Relaxed structures from a DFT study of interstitial H in a stack of amorphous SiO2 between Pt(111) electrodes

They can include metastable forms and reference structures, such as a clean host or a free molecule. Learned potentials proposed many of the starting structures, and made any amorphous part.

A periodic cell (HO76Pt75Si38), relaxed in r2SCAN:
190
Lattice="10.0476 0 0 0.3865 10.0402 0 0.9044 -0.2155 30.2441" pbc="T T T"
Pt 0.314 5.533 0.024
Pt 1.16 8.184 0.038
Pt 4.2 1.455 0.083
Pt 6.825 2.188 0.061
Pt 9.509 2.815 0.077
Pt 5.717 6.811 0.112
Pt 3.821 8.814 0.059
Pt 6.553 9.547 0.075
Pt 8.917 0.125 0.153
Pt 1.529 0.771 0.154
Pt 2.327 3.415 0.212
Pt 7.599 4.836 0.151
Pt 8.461 7.505 0.155
Pt 5.798 0.999 2.32
Pt 8.517 1.743 2.285
Pt 10.047 6.987 2.288
Pt 2.723 7.668 2.296
Pt 3.076 0.323 2.408
Pt 1.145 2.349 2.435
Pt 3.863 3.02 2.387
Pt 6.501 3.709 2.36
Pt 9.252 4.381 2.413
Pt 1.933 5.035 2.351
Pt 4.604 5.689 2.355
Pt 7.294 6.362 2.441
Pt 5.411 8.381 2.357
Pt 8.124 9.047 2.413
Pt 0.771 9.67 2.428
Pt 1.544 6.606 4.548
Pt 7.374 0.585 4.569
Pt 5.404 2.582 4.579
Pt 8.113 3.237 4.622
Pt 0.776 3.918 4.643
Pt 3.486 4.596 4.619
Pt 4.245 7.277 4.62
Pt 6.952 7.933 4.643
Pt 9.661 8.554 4.633
Pt 5.045 9.959 4.588
Pt 10.057 1.216 4.664
Pt 2.683 1.889 4.68
Pt 6.188 5.256 4.71
Pt 8.877 5.909 4.669
Pt 2.307 9.287 4.661
Pt 6.947 2.16 6.815
Pt 3.875 8.848 6.838
Pt 6.577 9.501 6.838
Pt 8.882 0.109 6.866
Pt 4.244 1.474 6.855
Pt 9.661 2.818 6.867
Pt 2.306 3.468 6.875
Pt 5.005 4.164 6.907
Pt 10.45 5.492 6.865
Pt 3.126 6.153 6.866
Pt 8.468 7.459 6.923
Pt 1.151 8.145 6.866
Pt 7.728 4.836 7.001
Pt 5.787 6.827 6.963
Pt 1.548 0.793 7.072
Pt 5.838 1.076 9.069
Pt 8.46 1.67 9.104
Pt 3.835 3.013 9.145
Pt 1.982 5.092 9.095
Pt 2.672 7.682 9.121
Pt 5.394 8.305 9.1
Pt 3.012 0.292 9.232
Pt 1.106 2.263 9.219
Pt 6.486 3.668 9.208
Pt 9.118 4.369 9.168
Pt 9.995 6.964 9.192
Pt 8.051 9.042 9.175
Pt 0.706 9.649 9.27
Pt 4.575 5.635 9.458
Pt 7.271 6.365 9.457
H 9.646 8.59 10.125
O 10.419 3.636 10.69
O 4.902 9.633 10.737
Si 5.856 6.161 11.289
Si 10.082 3.382 12.249
O 5.264 7.388 12.181
Si 5.084 9.01 12.229
O 6.435 5.087 12.357
O 9.54 1.892 12.566
O 8.979 4.456 12.75
O 6.47 9.55 12.889
O 1.478 3.463 13.008
O 3.754 9.433 13.048
Si 7.547 4.704 13.468
O 1.044 0.372 14.048
Si 9.689 1.171 14.011
O 8.413 0.188 14.144
O 3.648 4.777 14.113
O 7.076 3.344 14.207
Si 2.062 4.302 14.231
Si 2.664 9.386 14.232
O 2.051 7.897 14.319
Si 7.239 9.801 14.293
O 1.029 5.518 14.425
O 7.663 5.907 14.54
O 6.049 0.986 14.974
O 9.711 2.345 15.165
Si 1.07 6.944 15.165
O 9.637 7.555 15.194
O 7.195 8.443 15.187
Si 6.448 2.477 15.428
Si 8.105 7.138 15.494
O 3.465 9.712 15.589
O 2.389 3.54 15.673
Si 3.899 4.235 15.665
O 5.108 3.23 15.913
O 7.562 2.302 16.594
Si 9.128 2.729 16.647
O 3.996 5.472 16.691
O 1.62 6.74 16.672
O 7.992 6.68 17.043
O 9.107 4.296 17.12
Si 3.583 9.492 17.171
Si 3.013 6.511 17.46
O 3.756 7.938 17.572
O 4.532 0.205 17.659
O 10.02 1.916 17.709
O 1.861 0.059 17.848
Si 8.104 5.331 17.923
O 6.609 4.7 18.045
Si 10.624 0.686 18.549
O 5.629 2.351 18.657
O 2.688 5.901 18.906
O 9.801 9.654 18.915
Si 5.03 0.907 19.004
Si 6.007 3.792 19.247
O 8.562 5.638 19.47
O 6.158 0.025 19.804
O 4.689 4.452 19.897
O 3.741 1.106 19.991
O 0.766 1.042 20.164
Si 3.394 5.349 20.248
O 7.212 3.621 20.33
Si 9.467 0.145 20.484
Si 8.255 4.764 20.837
O 8.239 1.141 20.881
O 2.3 4.467 21.049
O 3.875 6.62 21.105
Si 6.77 0.549 21.239
O 9.692 4.269 21.389
Si 4.044 0.724 21.53
O 9.886 8.981 21.567
O 4.463 9.155 21.597
O 5.524 1.398 21.847
Si 1.058 4.623 22.083
O 7.446 5.431 22.074
Si 4.309 7.689 22.222
O 7.49 9.537 22.42
O 3.022 1.279 22.623
O 1.091 6.155 22.657
O 5.746 7.27 22.8
Si 8.891 8.858 22.866
Si 7.072 6.479 23.244
O 8.416 7.389 23.332
O 3.126 7.755 23.335
O 1.288 3.658 23.373
Si 1.998 6.736 23.884
O 9.709 9.522 24.099
Si 3.286 1.323 24.211
O 3.513 2.885 24.619
O 2.766 5.466 24.561
O 4.458 0.274 24.655
Si 2.255 3.928 24.655
O 6.72 5.888 24.731
O 1.945 0.858 24.979
O 1.047 7.459 24.963
Si 10.148 8.689 25.435
O 4.951 7.674 25.57
Si 4.965 9.27 25.918
O 1.423 3.736 26.029
Si 5.909 6.431 26.044
O 8.765 8.252 26.101
Si 1.88 0.341 26.516
O 6.402 9.531 26.619
O 10.972 9.501 26.57
O 5.098 5.247 26.795
O 3.647 9.573 26.836
Si 7.565 8.498 27.149
O 6.874 7.021 27.21
O 1.764 1.587 27.53
Si 1.859 3.208 27.496
O 3.418 3.618 27.722
Si 4.548 4.686 28.224
O 8.216 9.032 28.493
O 10.94 3.82 28.641
Pt 5.855 3.936 30.001
Pt 3.937 5.96 30.052

A periodic cell (HO76Pt75Si38), relaxed in r2SCAN:
190
Lattice="10.0476 0 0 0.3865 10.0402 0 0.9044 -0.2155 30.2441" pbc="T T T"
Pt 0.32 5.534 0.04
Pt 1.159 8.183 0.044
Pt 4.206 1.46 0.089
Pt 6.83 2.187 0.062
Pt 9.512 2.814 0.074
Pt 5.72 6.81 0.102
Pt 3.816 8.812 0.053
Pt 6.554 9.541 0.067
Pt 8.916 0.12 0.155
Pt 1.528 0.771 0.15
Pt 2.333 3.42 0.21
Pt 7.606 4.837 0.159
Pt 8.462 7.5 0.166
Pt 5.806 1.003 2.324
Pt 8.523 1.749 2.285
Pt 4.613 5.692 2.349
Pt 10.051 6.99 2.31
Pt 2.727 7.669 2.3
Pt 5.416 8.389 2.333
Pt 3.085 0.325 2.4
Pt 1.151 2.352 2.424
Pt 3.861 3.02 2.393
Pt 6.503 3.707 2.366
Pt 9.255 4.387 2.421
Pt 1.939 5.042 2.357
Pt 7.298 6.361 2.446
Pt 8.13 9.051 2.415
Pt 0.778 9.675 2.428
Pt 7.38 0.592 4.569
Pt 5.406 2.583 4.583
Pt 8.115 3.243 4.632
Pt 0.781 3.925 4.632
Pt 3.498 4.603 4.615
Pt 1.554 6.608 4.57
Pt 4.259 7.282 4.612
Pt 6.96 7.937 4.625
Pt 9.67 8.557 4.639
Pt 5.05 9.957 4.586
Pt 10.063 1.226 4.658
Pt 2.683 1.89 4.686
Pt 6.2 5.259 4.714
Pt 8.885 5.914 4.703
Pt 2.314 9.291 4.653
Pt 8.889 0.119 6.846
Pt 6.95 2.159 6.824
Pt 3.874 8.841 6.834
Pt 6.581 9.498 6.827
Pt 4.253 1.474 6.859
Pt 9.67 2.827 6.864
Pt 2.32 3.488 6.871
Pt 5.021 4.168 6.905
Pt 10.457 5.495 6.899
Pt 3.148 6.157 6.867
Pt 8.495 7.46 6.949
Pt 1.149 8.134 6.876
Pt 7.74 4.839 7.027
Pt 5.817 6.835 6.955
Pt 1.565 0.806 7.066
Pt 5.855 1.07 9.074
Pt 8.479 1.642 9.112
Pt 3.857 3.019 9.143
Pt 1.997 5.091 9.094
Pt 2.666 7.693 9.122
Pt 5.412 8.312 9.094
Pt 8.112 9.04 9.144
Pt 3.023 0.298 9.23
Pt 1.124 2.272 9.215
Pt 6.506 3.672 9.211
Pt 9.139 4.355 9.184
Pt 0.694 9.633 9.208
Pt 10.01 7.006 9.311
Pt 4.601 5.648 9.446
Pt 7.305 6.389 9.478
O 10.42 3.614 10.703
O 4.914 9.64 10.733
H 10.065 6.982 10.854
Si 5.867 6.17 11.29
O 5.267 7.393 12.182
Si 5.083 9.015 12.227
Si 10.078 3.365 12.26
O 6.432 5.088 12.358
O 9.536 1.875 12.577
O 8.973 4.442 12.752
O 6.464 9.559 12.893
O 1.471 3.448 13.023
O 3.742 9.434 13.033
Si 7.542 4.696 13.469
Si 9.685 1.163 14.026
O 1.04 0.364 14.068
O 3.637 4.774 14.117
O 8.406 0.185 14.165
O 7.067 3.334 14.203
Si 2.052 4.294 14.242
Si 2.66 9.371 14.225
O 2.038 7.884 14.295
Si 7.23 9.798 14.301
O 1.016 5.507 14.434
O 7.661 5.895 14.545
O 6.04 0.981 14.987
O 9.709 2.344 15.172
Si 1.063 6.941 15.159
O 9.63 7.551 15.192
O 7.183 8.433 15.184
Si 6.441 2.475 15.431
Si 8.099 7.132 15.494
O 3.475 9.671 15.579
O 2.386 3.54 15.687
Si 3.895 4.239 15.67
O 5.104 3.233 15.915
O 7.556 2.304 16.596
Si 9.122 2.731 16.652
O 3.995 5.481 16.689
O 1.623 6.753 16.665
O 7.986 6.68 17.045
O 9.101 4.298 17.123
Si 3.581 9.486 17.167
Si 3.009 6.513 17.463
O 4.529 0.207 17.646
O 3.748 7.94 17.6
O 10.009 1.921 17.719
O 1.856 0.072 17.822
Si 8.097 5.332 17.927
O 6.602 4.7 18.048
Si 10.622 0.684 18.541
O 5.626 2.348 18.656
O 2.676 5.889 18.903
O 9.803 9.645 18.902
Si 5.026 0.903 18.996
Si 6 3.788 19.248
O 8.552 5.638 19.474
O 6.152 0.017 19.793
O 4.68 4.447 19.896
O 3.735 1.099 19.981
O 0.766 1.028 20.158
Si 3.386 5.343 20.246
O 7.205 3.618 20.331
Si 9.464 0.133 20.472
Si 8.247 4.762 20.839
O 8.236 1.131 20.865
O 2.293 4.463 21.051
O 3.867 6.618 21.099
Si 6.767 0.543 21.227
O 9.685 4.266 21.389
Si 4.04 0.721 21.521
O 9.879 8.969 21.556
O 4.457 9.152 21.592
O 5.521 1.394 21.834
Si 1.05 4.621 22.083
O 7.438 5.424 22.078
Si 4.302 7.686 22.217
O 7.486 9.534 22.411
O 3.019 1.283 22.612
O 1.084 6.154 22.655
O 5.737 7.266 22.798
Si 8.886 8.853 22.857
Si 7.065 6.477 23.244
O 8.409 7.387 23.327
O 3.117 7.756 23.329
O 1.28 3.658 23.375
Si 1.991 6.736 23.88
O 9.707 9.52 24.087
Si 3.28 1.327 24.201
O 4.449 0.274 24.642
O 3.51 2.888 24.611
O 2.761 5.467 24.556
Si 2.251 3.929 24.652
O 6.718 5.892 24.735
O 1.938 0.865 24.97
O 1.04 7.459 24.96
Si 10.142 8.692 25.427
O 4.945 7.676 25.567
Si 4.958 9.273 25.907
O 1.423 3.739 26.029
Si 5.907 6.439 26.048
O 8.758 8.26 26.094
Si 1.875 0.345 26.506
O 6.395 9.541 26.605
O 10.966 9.506 26.56
O 5.098 5.253 26.799
O 3.64 9.577 26.826
Si 7.56 8.515 27.143
O 6.869 7.037 27.212
O 1.763 1.588 27.525
Si 1.857 3.209 27.496
O 3.417 3.619 27.722
Si 4.548 4.685 28.224
O 8.21 9.069 28.479
O 10.939 3.82 28.64
Pt 5.862 3.935 29.997
Pt 3.939 5.959 30.054

A periodic cell (HO76Pt75Si38), relaxed in r2SCAN:
190
Lattice="10.0476 0 0 0.3865 10.0402 0 0.9044 -0.2155 30.2441" pbc="T T T"
Pt 0.295 5.509 0.035
Pt 1.138 8.159 0.048
Pt 8.896 0.105 0.148
Pt 4.174 1.429 0.085
Pt 6.803 2.167 0.07
Pt 9.49 2.794 0.076
Pt 5.693 6.789 0.124
Pt 3.798 8.789 0.072
Pt 6.529 9.526 0.076
Pt 1.505 0.745 0.161
Pt 2.305 3.395 0.213
Pt 7.576 4.81 0.158
Pt 8.437 7.478 0.157
Pt 5.769 0.972 2.321
Pt 8.492 1.715 2.288
Pt 10.02 6.955 2.293
Pt 2.697 7.635 2.319
Pt 3.049 0.29 2.422
Pt 1.122 2.322 2.439
Pt 3.839 2.982 2.382
Pt 6.474 3.681 2.372
Pt 9.223 4.35 2.418
Pt 1.905 5.003 2.365
Pt 4.579 5.659 2.369
Pt 7.268 6.337 2.445
Pt 5.378 8.349 2.374
Pt 8.087 9.026 2.398
Pt 0.749 9.645 2.427
Pt 7.342 0.55 4.573
Pt 5.375 2.552 4.589
Pt 8.08 3.197 4.638
Pt 3.458 4.561 4.612
Pt 1.512 6.57 4.573
Pt 6.918 7.9 4.643
Pt 9.625 8.519 4.598
Pt 5.01 9.927 4.594
Pt 10.029 1.179 4.661
Pt 2.652 1.857 4.688
Pt 0.742 3.88 4.65
Pt 6.157 5.229 4.72
Pt 8.845 5.87 4.668
Pt 4.203 7.241 4.665
Pt 2.277 9.25 4.687
Pt 8.857 0.072 6.839
Pt 6.909 2.118 6.838
Pt 6.522 9.467 6.832
Pt 4.216 1.442 6.861
Pt 9.63 2.77 6.876
Pt 2.282 3.449 6.876
Pt 4.969 4.147 6.911
Pt 10.413 5.438 6.868
Pt 3.082 6.128 6.92
Pt 8.445 7.43 6.896
Pt 1.131 8.101 6.873
Pt 3.819 8.799 6.899
Pt 7.694 4.802 7.004
Pt 5.754 6.802 6.981
Pt 1.538 0.77 7.082
Pt 5.828 1.05 9.091
Pt 8.45 1.623 9.121
Pt 3.819 2.996 9.147
Pt 1.965 5.063 9.107
Pt 9.965 6.99 9.15
Pt 5.384 8.294 9.114
Pt 8.076 9.02 9.135
Pt 3.002 0.283 9.248
Pt 1.09 2.236 9.221
Pt 6.464 3.652 9.209
Pt 9.094 4.345 9.166
Pt 10.691 9.604 9.207
Pt 2.616 7.669 9.289
Pt 7.285 6.372 9.445
Pt 4.578 5.627 9.483
O 10.447 3.658 10.674
O 4.963 9.684 10.735
H 2.516 7.677 10.827
Si 5.88 6.186 11.289
Si 10.119 3.415 12.239
O 5.307 7.425 12.179
Si 5.135 9.047 12.227
O 6.467 5.117 12.357
O 9.581 1.927 12.569
O 9.016 4.491 12.737
O 6.522 9.581 12.887
O 1.519 3.503 12.99
O 3.801 9.47 13.042
Si 7.587 4.739 13.461
O 1.093 0.413 14.047
Si 9.734 1.207 14.014
O 8.46 0.221 14.147
O 3.682 4.82 14.1
O 7.124 3.378 14.204
Si 2.098 4.338 14.218
Si 2.701 9.41 14.219
O 2.07 7.926 14.27
Si 7.285 9.834 14.293
O 1.057 5.546 14.418
O 7.703 5.944 14.531
O 6.089 1.021 14.966
Si 1.106 6.98 15.143
O 9.753 2.377 15.171
O 9.673 7.59 15.192
O 7.234 8.479 15.191
Si 6.487 2.512 15.421
Si 8.142 7.171 15.493
O 3.494 9.697 15.589
O 2.431 3.575 15.658
Si 3.939 4.274 15.65
O 5.145 3.265 15.896
O 7.595 2.332 16.593
O 1.672 6.791 16.645
Si 9.162 2.758 16.651
O 4.039 5.511 16.677
O 8.025 6.706 17.04
O 9.14 4.324 17.124
Si 3.606 9.507 17.175
Si 3.049 6.537 17.453
O 3.789 7.962 17.607
O 4.549 0.237 17.651
O 10.045 1.942 17.719
O 1.878 0.081 17.836
Si 8.13 5.358 17.922
O 6.634 4.727 18.038
Si 0.598 0.703 18.55
O 5.633 2.385 18.646
O 2.701 5.897 18.882
O 9.82 9.672 18.911
Si 5.046 0.937 18.998
Si 6.027 3.82 19.238
O 8.579 5.662 19.472
O 6.18 0.058 19.791
O 4.718 4.49 19.898
O 3.76 1.125 19.99
O 0.791 1.047 20.167
Si 3.408 5.37 20.235
O 7.235 3.634 20.316
Si 9.487 0.154 20.483
Si 8.276 4.775 20.832
O 8.264 1.155 20.885
O 2.322 4.483 21.043
O 3.866 6.659 21.078
Si 6.789 0.569 21.232
O 9.714 4.276 21.376
Si 4.066 0.744 21.53
O 9.896 8.985 21.563
O 4.488 9.176 21.604
O 5.546 1.419 21.843
Si 1.077 4.633 22.075
O 7.466 5.428 22.076
Si 4.316 7.704 22.212
O 7.496 9.541 22.402
O 3.042 1.3 22.62
O 1.103 6.164 22.651
O 5.748 7.259 22.783
Si 8.894 8.863 22.857
Si 7.076 6.478 23.238
O 8.416 7.397 23.328
O 3.135 7.764 23.328
O 1.304 3.667 23.365
Si 2.006 6.746 23.879
O 9.706 9.529 24.093
Si 3.295 1.334 24.21
O 3.518 2.895 24.628
O 2.769 5.476 24.563
O 4.465 0.282 24.654
Si 2.259 3.937 24.655
O 6.719 5.888 24.725
O 1.95 0.861 24.969
O 1.051 7.471 24.953
Si 10.147 8.696 25.428
O 4.953 7.677 25.562
Si 4.967 9.272 25.913
O 1.417 3.742 26.024
Si 5.907 6.431 26.04
O 8.767 8.256 26.099
Si 1.883 0.343 26.506
O 6.402 9.531 26.618
O 10.971 9.509 26.562
O 5.093 5.252 26.797
O 3.646 9.572 26.828
Si 7.564 8.496 27.146
O 6.875 7.019 27.203
O 1.767 1.588 27.52
Si 1.849 3.208 27.492
O 3.405 3.626 27.72
Si 4.539 4.686 28.223
O 8.206 9.021 28.497
O 10.923 3.803 28.639
Pt 5.835 3.916 30.001
Pt 3.917 5.939 30.064
